Relaxed structures from a DFT study of a C vacancy near the interface of SiO2 on the polar faces of 4H-SiC

They can include metastable forms and reference structures, such as a clean host or a free molecule. Learned potentials proposed many of the starting structures, and made any amorphous part.

A periodic cell (C90H8O63Si120), relaxed in r2SCAN:
281
Lattice="11.0972 0 0 -0.4268 11.089 0 -0.8096 0.6209 25.9901" pbc="T T T"
C 4.142 4.625 0.407
C 3.242 7.689 0.538
C 8.005 1.064 0.726
C 4.952 1.669 0.651
C 7.094 3.895 0.745
C 6.204 6.876 0.666
C 8.317 9.036 0.693
C 10.886 0.115 0.765
C 1.916 2.392 0.771
C 10.072 3.067 0.8
C 1.086 5.331 0.82
C 9.251 6.072 0.827
C 0.225 8.286 0.805
C 5.351 9.864 0.758
C 2.351 10.562 0.759
Si 2.988 5.925 1.14
Si 3.644 2.946 1.222
Si 5.791 5.128 1.238
Si 6.627 2.191 1.334
Si 7.898 7.326 1.338
Si 4.928 8.129 1.28
Si 1.943 8.799 1.325
Si 7.077 10.341 1.257
Si 1.491 0.663 1.381
Si 0.66 3.598 1.413
Si 8.782 4.323 1.387
Si 10.021 9.499 1.374
Si 4.061 11.068 1.355
Si 9.671 1.376 1.497
Si -0.162 6.591 1.467
C 5.751 5.105 3.143
C 6.589 2.158 3.224
C 3.583 3.018 3.168
C 7.888 7.32 3.223
C 4.9 8.11 3.166
C 1.943 8.693 3.231
C 7.049 10.318 3.182
C 4.029 11.065 3.234
C 1.483 0.648 3.263
C 9.608 1.385 3.332
C 0.604 3.604 3.29
C 8.728 4.351 3.261
C -0.223 6.549 3.314
C 10.019 9.511 3.258
Si 4.411 6.342 3.598
Si 5.302 3.409 3.828
Si 7.436 5.6 3.841
Si 6.603 8.573 3.819
Si 3.611 9.305 3.849
Si 6.175 0.434 3.85
Si 3.175 1.224 3.856
Si 0.213 1.88 3.932
Si 8.293 2.629 3.887
Si 10.42 4.829 3.908
Si 9.588 7.8 3.894
Si 0.643 9.978 3.881
Si 8.737 10.747 3.895
Si 2.24 4.231 3.953
Si 1.483 6.923 3.975
C 4.398 6.33 5.631
C 6.163 0.415 5.745
C 5.298 3.377 5.732
C 7.423 5.595 5.734
C 6.576 8.559 5.72
C 3.594 9.304 5.746
C 3.176 1.177 5.759
C 0.189 1.888 5.804
C 8.286 2.627 5.769
C 2.314 4.104 5.819
C 10.426 4.843 5.787
C 1.459 7.075 5.829
C 9.571 7.802 5.776
C 0.619 10.021 5.775
C 8.718 10.747 5.777
Si 5.696 5.115 6.321
Si 4.86 8.05 6.328
Si 1.474 0.664 6.406
Si 9.565 1.388 6.39
Si 6.573 2.136 6.373
Si 3.605 2.885 6.407
Si 0.61 3.614 6.419
Si 8.705 4.358 6.377
Si 2.746 5.839 6.407
Si -0.247 6.572 6.407
Si 7.847 7.324 6.36
Si 1.899 8.801 6.408
Si 10.003 9.526 6.402
Si 7.004 10.271 6.388
Si 4.029 11.024 6.383
C 5.702 5.115 8.223
C 7.846 7.33 8.238
C 4.868 8.053 8.242
C 1.468 0.668 8.297
C 9.562 1.388 8.264
C 6.566 2.125 8.258
C 3.605 2.88 8.301
C 0.62 3.623 8.287
C 8.71 4.356 8.255
C 2.749 5.841 8.3
C -0.235 6.577 8.274
C 1.897 8.8 8.295
C 10 9.533 8.287
C 7.001 10.275 8.282
C 4.022 11.018 8.283
Si 6.97 3.86 8.833
Si 9.14 6.111 8.842
Si 7.858 0.915 8.918
Si 4.872 1.647 8.947
Si 1.896 2.398 8.937
Si 10.016 3.103 8.867
Si 4.022 4.607 8.927
Si 1.037 5.344 8.928
Si 6.145 6.829 8.882
Si 3.178 7.565 8.925
Si 0.185 8.3 8.915
Si 8.283 9.043 8.906
Si 5.294 9.776 8.912
Si 2.321 10.523 8.926
Si -0.677 11.264 8.916
C 10.031 3.093 10.726
C 6.966 3.85 10.689
C 9.143 6.118 10.69
C 7.863 0.921 10.83
C 1.893 2.408 10.842
C 4.025 4.608 10.834
C 1.037 5.342 10.835
C 6.149 6.829 10.785
C 3.18 7.568 10.831
C 0.18 8.295 10.804
C 8.282 9.043 10.803
C 5.295 9.779 10.823
C 2.314 10.525 10.814
C -0.682 11.274 10.809
C 4.867 1.647 10.875
Si 8.712 4.353 11.117
Si 1.458 0.674 11.423
Si 5.756 5.093 11.4
Si -0.274 6.561 11.413
Si 7.864 7.299 11.399
Si 1.884 8.799 11.432
Si 9.999 9.542 11.409
Si 7.005 10.277 11.445
Si 9.571 1.423 11.465
Si 6.591 2.163 11.458
Si 3.588 2.899 11.509
Si 0.587 3.62 11.47
Si 2.751 5.844 11.467
Si 4.888 8.059 11.471
Si 4.01 10.995 11.487
C 8.721 4.338 12.841
C 1.463 0.675 13.28
C 5.801 5.08 13.281
C -0.301 6.533 13.315
C 7.884 7.271 13.298
C 1.864 8.796 13.307
C 10.002 9.558 13.28
C 7.007 10.278 13.336
C 9.57 1.451 13.445
C 6.606 2.176 13.392
C 0.55 3.625 13.423
C 2.77 5.859 13.372
C 4.906 8.054 13.416
C 4.009 10.978 13.41
C 3.57 2.919 13.471
Si 7.62 5.438 13.816
Si 8.34 2.878 13.899
Si 10.179 4.792 13.868
Si 4.54 6.298 13.936
Si 1.406 7.072 13.912
Si 9.58 7.815 13.865
Si 0.604 10.044 13.902
Si 8.714 10.777 13.944
Si 6.158 0.427 13.973
Si 3.152 1.145 13.972
Si 0.212 1.873 14.008
Si 5.334 3.412 13.974
Si 6.647 8.527 13.978
Si 3.544 9.215 14.044
Si 2.234 4.194 14.052
C 8.703 4.407 15.166
H 1.247 7.147 15.359
O 9.521 7.949 15.496
O 0.659 10.213 15.55
O 6.057 0.432 15.591
O 2.952 1.026 15.604
O 5.497 3.624 15.607
O 4.78 6.164 15.566
O 6.972 8.568 15.612
O 8.718 10.523 15.577
O 0.422 1.661 15.669
O 1.986 4.48 15.668
O 3.316 8.943 15.662
Si 8.471 9.012 16.147
Si 1.526 0.546 16.235
H 8.684 4.448 16.252
Si 5.176 4.914 16.534
H 10.398 1.75 17.103
Si 2.388 5.133 17.105
O 2.431 6.749 17.109
Si 3.075 8.244 17.122
Si 6.222 0.747 17.152
O 7.447 1.785 17.324
O 3.869 4.571 17.423
O 4.883 1.456 17.745
O 6.269 5.28 17.662
O 8.743 8.966 17.715
O 4.542 8.172 17.785
O 1.228 11.509 17.834
O 6.078 10.405 17.875
O 10.013 1.529 17.963
O 2.095 9.109 18.08
O 1.48 4.569 18.319
Si 8.605 2.159 18.39
O 8.726 3.781 18.517
Si 5.572 9.063 18.64
O 8.947 6.489 18.709
Si 1.477 10.331 18.948
Si 8.384 7.993 18.951
Si 4.548 2.214 19.142
O 6.771 8.064 19.058
O 2.981 2.584 19.261
Si 5.879 5.04 19.259
O 5.473 3.487 19.418
Si 8.702 5.08 19.488
Si 1.875 3.69 19.637
O 0.052 10.027 19.635
H 4.834 5.942 19.733
O 8.159 1.469 19.787
O 4.834 9.549 19.978
O 7.226 5.226 20.14
O 0.522 2.994 20.197
O 2.495 10.672 20.185
O 4.963 1.163 20.29
O 9.039 8.601 20.284
O 9.803 4.876 20.648
Si 4.054 10.766 20.675
O 2.452 4.644 20.843
Si 10.09 9.706 20.812
Si 8.673 1.182 21.287
Si -0.509 3.614 21.3
O 9.256 11 21.314
O 9.528 2.489 21.744
O 1.094 6.711 21.709
Si 1.685 5.257 22.138
O -0.209 9.039 22.053
O 7.354 0.951 22.219
O 4.537 10.67 22.219
O 0.438 4.24 22.482
Si 0.265 7.662 22.726
Si 5.639 11.51 23.075
O 10.071 6.809 23.236
O 2.594 5.509 23.452
O 5.232 1.512 23.893
O 1.253 7.969 23.97
O 8.967 4.484 24.125
O 4.205 3.697 24.155
O 4.03 8.242 24.217
O 9.837 2.046 24.328
O 5.137 6.016 24.253
O 6.771 8.231 24.267
O 2.463 10.191 24.289
O 8.757 10.389 24.327
O 6.205 10.622 24.286
O 0.042 11.23 24.334
O 2.621 1.645 24.392
Si 3.754 5.171 24.535
Si 9.718 5.901 24.515
Si 2.532 8.629 24.698
Si 4.097 2.229 24.755
Si 5.387 7.529 24.783
Si 7.374 9.668 24.827
Si 1.539 11.347 24.902
Si 9.68 11.633 24.89
Si 8.877 3.141 25.057
O 7.513 2.162 25.318
O 0.038 5.731 25.352
O 8.642 6.77 25.373
H 6.327 4.485 25.642
H 1.001 3.028 25.668
H -0.62 8.839 25.701
H 4.509 10.52 25.657

A periodic cell (C90H8O63Si120, charge +1, net moment 1 μB), relaxed in r2SCAN:
281
Lattice="11.0972 0 0 -0.4268 11.089 0 -0.8096 0.6209 25.9901" pbc="T T T"
Si 0.606 3.728 0.434
C 4.09 4.642 0.41
C 4.928 1.655 0.634
C 1.899 2.388 0.58
C 3.179 7.645 0.59
C 10.843 0.134 0.737
C 9.956 3.061 0.673
C 6.17 6.878 0.682
C 8.281 9.043 0.699
C 2.309 10.577 0.728
C 7.927 1.04 0.764
C 7.023 3.914 0.797
Si 2.74 5.855 0.766
C 9.254 6.052 0.795
C 0.189 8.287 0.814
C 5.293 9.826 0.78
C 1.131 5.325 1.147
Si 3.599 2.931 1.173
Si 1.443 0.709 1.329
Si 5.732 5.16 1.277
Si 7.892 7.322 1.32
Si 4.885 8.091 1.314
Si 1.89 8.832 1.321
Si 7.025 10.329 1.277
Si 4.022 11.065 1.344
Si 6.581 2.196 1.366
Si 8.752 4.33 1.373
Si 9.988 9.518 1.365
Si 9.637 1.405 1.455
Si -0.16 6.574 1.482
C 3.598 2.984 3.123
C 1.465 0.713 3.222
C 6.577 2.189 3.246
C 5.67 5.153 3.186
C 7.88 7.341 3.218
C 4.846 8.087 3.209
C 1.92 8.811 3.223
C 7.02 10.334 3.193
C 4.021 11.082 3.229
C 9.597 1.436 3.301
C 8.723 4.391 3.253
C -0.217 6.624 3.34
C 9.996 9.56 3.252
C 0.626 3.7 3.428
Si 3.165 1.228 3.846
Si 5.296 3.422 3.845
Si 6.591 8.592 3.837
Si 6.162 0.463 3.864
Si 0.204 1.938 3.896
Si 8.292 2.67 3.889
Si 2.333 4.157 3.889
Si 10.418 4.903 3.916
Si 7.425 5.631 3.854
Si 4.446 6.388 3.91
Si 9.574 7.856 3.911
Si 3.603 9.352 3.871
Si 0.609 10.066 3.872
Si 8.721 10.795 3.888
Si 1.459 7.146 3.959
C 5.304 3.417 5.744
C 7.43 5.63 5.745
C 6.582 8.596 5.735
C 6.163 0.451 5.754
C 3.178 1.217 5.751
C 0.194 1.934 5.786
C 8.292 2.667 5.769
C 2.352 4.169 5.774
C 10.424 4.895 5.797
C 4.449 6.384 5.772
C 1.485 7.118 5.806
C 9.571 7.851 5.786
C 3.603 9.342 5.763
C 0.62 10.069 5.767
C 8.719 10.795 5.771
Si 1.476 0.71 6.407
Si 9.573 1.432 6.391
Si 6.583 2.17 6.385
Si 3.619 2.924 6.412
Si 0.622 3.666 6.394
Si 8.713 4.393 6.39
Si 5.73 5.136 6.386
Si 2.759 5.883 6.439
Si -0.242 6.617 6.409
Si 7.854 7.362 6.379
Si 4.883 8.118 6.398
Si 1.907 8.854 6.42
Si 10.003 9.575 6.41
Si 7.012 10.314 6.4
Si 4.033 11.068 6.398
C 7.855 7.364 8.249
C 1.475 0.707 8.295
C 9.575 1.426 8.262
C 6.578 2.16 8.265
C 3.612 2.918 8.301
C 0.639 3.663 8.269
C 8.722 4.39 8.261
C 5.722 5.143 8.26
C 2.755 5.878 8.312
C -0.22 6.618 8.271
C 4.882 8.101 8.281
C 1.904 8.837 8.297
C 10.009 9.573 8.289
C 7.012 10.313 8.289
C 4.03 11.057 8.292
Si -0.241 0.214 8.924
Si 7.872 0.951 8.928
Si 1.905 2.435 8.942
Si 10.034 3.139 8.868
Si 6.989 3.887 8.86
Si 4.032 4.639 8.946
Si 1.044 5.378 8.938
Si 9.153 6.146 8.851
Si 6.16 6.864 8.911
Si 3.185 7.606 8.944
Si 0.192 8.339 8.924
Si 8.293 9.08 8.918
Si 5.307 9.822 8.938
Si 2.328 10.563 8.934
Si 4.883 1.684 8.958
C 10.048 3.123 10.726
C 6.982 3.876 10.706
C 9.157 6.147 10.694
C 7.877 0.951 10.837
C 1.905 2.439 10.844
C 4.036 4.638 10.844
C 1.048 5.371 10.839
C 6.162 6.858 10.802
C 3.191 7.6 10.84
C 0.19 8.326 10.808
C 8.294 9.073 10.808
C 5.308 9.814 10.838
C 2.324 10.556 10.817
C -0.67 11.305 10.812
C 4.88 1.679 10.88
Si 8.729 4.382 11.128
Si 1.469 0.705 11.432
Si 5.77 5.12 11.415
Si -0.261 6.59 11.421
Si 7.879 7.328 11.412
Si 1.893 8.83 11.442
Si 10.01 9.573 11.419
Si 9.585 1.454 11.476
Si 6.605 2.19 11.473
Si 3.6 2.926 11.521
Si 0.6 3.649 11.48
Si 2.762 5.874 11.479
Si 4.901 8.09 11.487
Si 7.021 10.307 11.459
Si 4.019 11.027 11.497
C 8.738 4.361 12.85
C 1.475 0.701 13.286
C 5.815 5.102 13.291
C -0.286 6.558 13.318
C 7.9 7.295 13.303
C 1.877 8.821 13.312
C 10.014 9.584 13.285
C 7.022 10.301 13.344
C 6.619 2.197 13.404
C 0.564 3.648 13.428
C 2.783 5.884 13.379
C 4.92 8.078 13.424
C 4.016 11.003 13.412
C 9.584 1.475 13.455
C 3.583 2.941 13.477
Si 7.636 5.462 13.825
Si 8.354 2.902 13.911
Si 10.195 4.817 13.878
Si 4.556 6.321 13.947
Si 1.419 7.097 13.92
Si 9.596 7.839 13.87
Si 0.616 10.068 13.908
Si 6.167 0.443 13.976
Si 3.162 1.168 13.987
Si 0.227 1.896 14.021
Si 5.347 3.433 13.985
Si 6.663 8.549 13.987
Si 8.728 10.799 13.959
Si 2.25 4.215 14.054
Si 3.557 9.239 14.052
C 8.718 4.432 15.175
H 1.254 7.172 15.365
O 9.543 7.966 15.499
O 6.045 0.415 15.586
O 2.96 1.042 15.618
O 5.509 3.638 15.616
O 4.8 6.182 15.575
O 6.992 8.577 15.618
O 0.67 10.229 15.553
O 8.732 10.535 15.591
O 0.437 1.678 15.68
O 2.006 4.488 15.666
O 3.331 8.958 15.666
Si 8.489 9.022 16.16
Si 1.534 0.556 16.25
H 8.698 4.472 16.261
Si 5.193 4.931 16.544
Si 6.244 0.703 17.147
H 10.419 1.735 17.112
Si 2.405 5.141 17.102
O 2.437 6.756 17.098
Si 3.092 8.243 17.12
O 7.458 1.755 17.292
O 3.887 4.591 17.431
O 6.29 5.285 17.67
O 8.767 8.944 17.726
O 4.909 1.378 17.778
O 4.561 8.15 17.776
O 6.136 10.357 17.843
O 1.216 11.493 17.851
O 10.017 1.472 17.953
O 2.113 9.103 18.079
O 1.495 4.563 18.304
Si 8.609 2.104 18.372
O 8.729 3.725 18.502
Si 5.606 9.033 18.621
O 8.963 6.435 18.673
Si 8.407 7.94 18.938
Si 1.484 10.309 18.956
O 6.794 8.027 19.056
Si 4.584 2.179 19.151
O 3.022 2.571 19.225
Si 5.908 5.011 19.265
O 5.524 3.448 19.39
Si 8.723 5.032 19.462
Si 1.904 3.659 19.598
O 0.082 9.967 19.676
O 8.149 1.386 19.754
H 4.858 5.892 19.765
O 4.862 9.551 19.943
O 0.556 2.921 20.114
O 7.26 5.191 20.14
O 2.508 10.653 20.185
O 4.964 1.156 20.34
O 9.079 8.502 20.285
O 9.837 4.806 20.607
Si 4.065 10.738 20.664
O 2.464 4.61 20.82
Si -0.994 9.621 20.829
Si 8.678 1.1 21.248
Si -0.481 3.518 21.215
O 9.244 10.907 21.309
O 9.56 2.399 21.672
O 1.055 6.63 21.749
Si 1.67 5.172 22.118
O -0.233 8.954 22.108
O 7.366 0.882 22.199
O 4.541 10.584 22.21
O 0.462 4.111 22.408
Si 0.172 7.54 22.752
Si 5.634 11.463 23.034
O 9.934 6.687 23.152
O 2.569 5.425 23.453
O 5.21 1.499 23.787
O 8.387 4.421 23.998
O 1.137 7.795 24.066
O 4.24 3.68 24.2
O 2.665 1.577 24.338
O 9.566 2.023 24.276
Si 9.446 5.667 24.303
O 5.116 6.018 24.252
O 3.943 8.207 24.254
O 6.733 8.214 24.301
O 2.281 10.093 24.256
O 8.735 10.357 24.334
O 6.168 10.613 24.296
O -0.023 11.379 24.296
Si 3.754 5.149 24.514
Si 4.124 2.184 24.726
Si 2.425 8.558 24.703
Si 5.336 7.53 24.797
Si 7.34 9.664 24.834
O -0.34 4.877 24.854
Si 1.479 11.342 24.863
Si 9.591 11.666 24.858
Si 8.556 3.103 24.964
O 7.255 2.123 25.338
O 8.727 6.703 25.353
H 1.252 2.777 25.506
H 6.236 4.523 25.692
H -0.658 8.831 25.71
H 4.465 10.455 25.675

A periodic cell (C90H8O63Si120), relaxed in r2SCAN:
281
Lattice="11.0972 0 0 -0.4268 11.089 0 -0.8096 0.6209 25.9901" pbc="T T T"
C 4.073 4.56 0.421
C 4.934 1.593 0.611
C 0.92 5.23 0.592
C 7.935 1.009 0.731
C 1.876 2.342 0.725
C 6.145 6.831 0.704
C 3.139 7.516 0.699
C 8.266 9.001 0.699
C 10.838 0.088 0.752
C 9.971 3.019 0.753
C 7.005 3.88 0.794
C 9.181 6.047 0.814
C 0.184 8.266 0.801
C 5.283 9.766 0.781
C 2.311 10.515 0.759
Si 2.684 5.638 1.091
Si 3.629 2.853 1.181
Si 6.581 2.157 1.341
Si 0.57 3.54 1.32
Si 5.689 5.114 1.296
Si 4.856 8.035 1.348
Si 7.015 10.292 1.264
Si 4.028 11.014 1.347
Si 1.451 0.628 1.363
Si 8.718 4.303 1.38
Si -0.193 6.546 1.4
Si 7.848 7.297 1.35
Si 1.894 8.77 1.364
Si 9.979 9.475 1.369
Si 9.613 1.34 1.478
C 3.626 2.888 3.111
C 1.466 0.666 3.245
C 6.585 2.17 3.229
C 0.584 3.596 3.203
C 5.607 5.155 3.204
C 7.896 7.315 3.233
C 4.883 8.098 3.232
C 1.929 8.822 3.247
C 7.034 10.316 3.186
C 4.04 11.057 3.23
C 9.596 1.387 3.315
C 8.713 4.375 3.253
C -0.091 6.546 3.272
C 10.01 9.514 3.252
Si 2.334 4.172 3.592
Si 3.177 1.19 3.84
Si 5.287 3.405 3.832
Si 6.607 8.58 3.842
Si 6.173 0.446 3.855
Si 0.207 1.895 3.898
Si 8.295 2.642 3.878
Si 10.453 4.851 3.87
Si 7.394 5.613 3.852
Si 4.334 6.451 3.946
Si 9.636 7.79 3.879
Si 3.623 9.345 3.871
Si 0.623 10.031 3.881
Si 8.728 10.75 3.889
Si 1.652 7.108 3.961
C 2.353 4.192 5.634
C 6.175 0.437 5.749
C 3.185 1.201 5.744
C 5.315 3.405 5.733
C 7.439 5.612 5.742
C 6.6 8.587 5.74
C 0.208 1.922 5.774
C 8.301 2.648 5.76
C 10.445 4.872 5.751
C 4.475 6.385 5.808
C 1.492 7.118 5.819
C 9.597 7.817 5.762
C 3.615 9.331 5.769
C 0.627 10.053 5.775
C 8.732 10.771 5.772
Si 3.608 2.936 6.344
Si 0.655 3.663 6.336
Si 1.485 0.696 6.395
Si 9.587 1.416 6.376
Si 6.588 2.16 6.371
Si 8.732 4.379 6.362
Si 5.738 5.13 6.378
Si 2.768 5.872 6.402
Si -0.215 6.596 6.385
Si 7.871 7.344 6.36
Si 4.899 8.107 6.403
Si 1.914 8.838 6.418
Si 10.018 9.547 6.396
Si 7.024 10.3 6.395
Si 4.041 11.057 6.39
C 0.658 3.655 8.232
C 8.738 4.38 8.243
C 7.869 7.353 8.239
C 1.485 0.695 8.287
C 9.585 1.414 8.251
C 6.587 2.151 8.256
C 3.613 2.918 8.262
C 5.736 5.13 8.258
C 2.764 5.861 8.295
C -0.211 6.6 8.258
C 4.895 8.097 8.289
C 1.915 8.828 8.3
C 10.017 9.555 8.282
C 7.021 10.304 8.288
C 4.039 11.05 8.288
Si 10.051 3.131 8.839
Si 7.002 3.878 8.844
Si 9.166 6.134 8.835
Si 7.881 0.942 8.915
Si 4.885 1.683 8.93
Si 1.916 2.428 8.914
Si 4.039 4.629 8.924
Si 1.057 5.366 8.916
Si 6.172 6.854 8.898
Si 3.195 7.591 8.929
Si 0.203 8.322 8.91
Si 8.302 9.068 8.907
Si 5.316 9.816 8.934
Si 2.338 10.553 8.925
Si -0.657 11.288 8.907
C 10.06 3.117 10.706
C 6.994 3.868 10.695
C 9.165 6.139 10.684
C 7.885 0.944 10.828
C 1.914 2.432 10.827
C 4.045 4.629 10.831
C 1.056 5.362 10.826
C 6.172 6.851 10.795
C 3.199 7.589 10.833
C 0.198 8.316 10.8
C 8.301 9.066 10.803
C 5.316 9.809 10.837
C 2.333 10.549 10.812
C -0.662 11.295 10.801
C 4.885 1.675 10.865
Si 8.74 4.373 11.111
Si 1.478 0.699 11.416
Si 5.778 5.112 11.4
Si -0.253 6.581 11.408
Si 7.888 7.32 11.401
Si 1.902 8.821 11.429
Si 10.018 9.564 11.406
Si 9.594 1.447 11.456
Si 6.612 2.184 11.456
Si 3.606 2.921 11.505
Si 0.61 3.642 11.461
Si 2.77 5.863 11.464
Si 4.908 8.082 11.475
Si 7.028 10.302 11.45
Si 4.027 11.023 11.487
C 8.747 4.355 12.836
C 1.482 0.697 13.274
C 5.822 5.098 13.282
C -0.279 6.552 13.31
C 7.907 7.289 13.298
C 1.883 8.816 13.303
C 10.021 9.578 13.276
C 7.027 10.298 13.34
C 9.591 1.471 13.439
C 6.625 2.193 13.391
C 0.571 3.643 13.416
C 2.789 5.877 13.371
C 4.925 8.073 13.419
C 4.024 11 13.409
C 3.588 2.937 13.469
Si 7.643 5.455 13.811
Si 8.361 2.896 13.894
Si 10.202 4.811 13.865
Si 4.56 6.315 13.937
Si 1.426 7.091 13.909
Si 9.602 7.834 13.862
Si 0.623 10.064 13.896
Si 8.735 10.796 13.944
Si 6.173 0.445 13.973
Si 3.168 1.165 13.974
Si 0.231 1.892 14.004
Si 5.353 3.428 13.973
Si 2.253 4.211 14.049
Si 6.669 8.545 13.978
Si 3.562 9.234 14.043
C 8.725 4.424 15.162
H 1.265 7.166 15.355
O 9.547 7.967 15.493
O 0.675 10.229 15.544
O 6.053 0.443 15.589
O 2.962 1.044 15.608
O 5.513 3.634 15.606
O 4.795 6.174 15.568
O 6.996 8.582 15.612
O 8.741 10.539 15.579
O 0.436 1.677 15.667
O 1.998 4.489 15.666
O 3.331 8.953 15.66
Si 8.495 9.027 16.148
Si 1.536 0.56 16.236
H 8.704 4.464 16.248
Si 5.187 4.922 16.535
H 10.402 1.757 17.092
Si 2.4 5.136 17.105
O 2.442 6.752 17.105
Si 3.086 8.247 17.116
Si 6.223 0.747 17.151
O 7.446 1.788 17.313
O 3.881 4.574 17.422
O 6.278 5.283 17.667
O 8.765 8.967 17.716
O 4.887 1.444 17.764
O 4.552 8.172 17.781
O 1.223 11.507 17.838
O 10.014 1.523 17.948
O 6.092 10.402 17.861
O 2.101 9.109 18.07
O 1.493 4.572 18.321
Si 8.606 2.147 18.382
O 8.723 3.769 18.518
Si 5.587 9.062 18.63
O 8.956 6.477 18.696
Si 8.399 7.984 18.943
Si 1.481 10.323 18.946
O 6.787 8.063 19.047
Si 4.56 2.21 19.16
O 2.997 2.598 19.282
Si 5.888 5.036 19.263
O 5.495 3.479 19.421
Si 8.707 5.073 19.482
Si 1.877 3.694 19.645
H 4.837 5.929 19.741
O 0.073 9.997 19.658
O 8.159 1.434 19.767
O 4.851 9.552 19.966
O 7.236 5.229 20.141
O 0.526 2.979 20.184
O 2.505 10.668 20.175
O 4.967 1.16 20.314
O 9.056 8.572 20.284
O 9.809 4.859 20.638
Si 4.058 10.754 20.673
Si -0.997 9.676 20.827
O 2.419 4.656 20.862
Si 8.672 1.147 21.268
Si -0.516 3.584 21.283
O 9.266 10.976 21.307
O 9.517 2.463 21.716
O 1.014 6.682 21.765
O -0.234 9.013 22.097
O 7.358 0.892 22.198
Si 1.639 5.237 22.166
O 4.523 10.627 22.221
O 0.409 4.193 22.489
Si 0.143 7.604 22.771
Si 5.631 11.488 23.054
O 9.877 6.784 23.156
O 2.548 5.506 23.476
O 5.234 1.547 23.796
O 4.08 3.642 24.145
O 8.71 4.434 24.067
O 1.069 7.83 24.095
O 2.645 1.49 24.343
O 9.711 2.006 24.304
O 5.111 5.943 24.287
O 3.878 8.084 24.305
O 6.643 8.224 24.278
O 8.701 10.342 24.331
O 6.157 10.631 24.306
O -0.014 11.235 24.33
Si 9.495 5.845 24.413
O 2.332 10.008 24.368
Si 3.703 5.127 24.55
Si 4.08 2.158 24.715
Si 5.302 7.467 24.825
Si 2.383 8.455 24.813
Si 7.304 9.64 24.836
Si 1.488 11.257 24.906
Si 9.613 11.607 24.878
Si 8.733 3.097 25.021
O -0.186 5.556 25.176
O 7.388 2.116 25.32
O 8.532 6.765 25.351
H 0.985 2.963 25.619
H 6.215 4.511 25.689
H -0.627 8.862 25.695
H 4.443 10.396 25.678
